Relaxed structures: InAs0.9375Sb0.0625/In0.8125Al0.1875As0.9375Sb0.0625 on InAs(001)

Each layer is strained to the substrate's lattice, and an alloy is one quasirandom cell.

A superlattice of the two layers (Al4As46In44Sb2), relaxed in r2SCAN:
96
Lattice="8.6069 0 0 0 8.6069 0 0 0 36.35" pbc="T T T"
In 4.31 0 0.826
In 0 4.307 0.825
In 4.307 4.305 0.827
In 8.604 8.605 0.788
As 2.154 4.309 2.346
As 6.455 4.309 2.35
As 2.146 8.602 2.33
As 6.465 8.601 2.339
In 2.161 2.148 3.854
In 6.446 2.149 3.858
In 2.15 6.459 3.874
In 6.457 6.458 3.879
As 0.001 2.152 5.355
As 4.302 2.15 5.398
As 0.001 6.455 5.406
As 4.302 6.457 5.406
In -0.001 0.027 6.897
In 4.302 0.002 6.933
In 0 4.277 6.899
In 4.302 4.302 6.934
As 2.133 0.024 8.438
As 6.472 0.024 8.438
As 2.132 4.28 8.444
As 6.473 4.28 8.444
In 2.06 6.459 9.922
In 6.544 6.459 9.924
In 2.146 2.148 10.011
In 6.459 2.148 10.012
As -0.001 2.139 11.55
As 4.301 2.148 11.542
Sb 4.301 6.459 11.544
As 8.606 6.467 11.55
In 0 0.004 13.111
In 8.606 4.299 13.063
In 4.3 0.09 13.171
In 4.3 4.213 13.158
As 2.123 4.283 14.632
As 6.479 4.283 14.627
As 2.143 0.019 14.679
As 6.461 0.019 14.67
In 2.139 2.173 16.204
In 6.462 2.17 16.194
In 2.166 6.434 16.161
In 6.435 6.437 16.151
As 8.599 2.147 17.717
As 4.306 2.257 17.726
As 4.306 6.35 17.718
As 8.599 6.459 17.66
Al 4.312 4.305 19.131
In 4.301 8.605 19.133
In 8.588 4.319 19.193
In 8.602 8.591 19.211
As 2.276 4.308 20.542
As 6.32 4.309 20.597
As 2.179 8.602 20.682
As 6.419 8.602 20.69
In 2.214 2.2 22.128
In 2.218 6.407 22.137
In 6.381 2.172 22.171
In 6.377 6.435 22.181
As 0.013 2.182 23.57
As 0.013 6.425 23.573
As 4.275 2.172 23.793
As 4.275 6.435 23.803
In 0.095 0.001 25.049
Al 4.203 0.002 25.063
Al 4.292 4.301 25.142
In 8.605 4.303 25.123
As 2.249 4.302 26.533
As 6.349 4.302 26.531
As 2.263 0.001 26.569
Sb 6.361 0.001 26.571
In 2.216 2.176 28.094
In 2.217 6.43 28.092
In 6.405 2.26 28.18
In 6.403 6.347 28.178
As 0.028 2.173 29.579
As 0.028 6.434 29.575
As 4.284 2.269 29.749
As 4.285 6.338 29.749
In 4.307 0.001 31.138
In 0.034 4.305 31.123
In 0.004 8.606 31.078
Al 4.286 4.303 31.165
As 6.371 4.304 32.529
As 2.139 -0.001 32.627
As 6.476 0 32.621
As 2.252 4.303 32.58
In 2.165 2.164 34.127
In 6.446 2.177 34.107
In 2.17 6.442 34.127
In 6.442 6.429 34.108
As 8.603 2.171 35.631
As 8.604 6.437 35.625
As 4.311 2.152 35.655
As 4.312 6.456 35.655
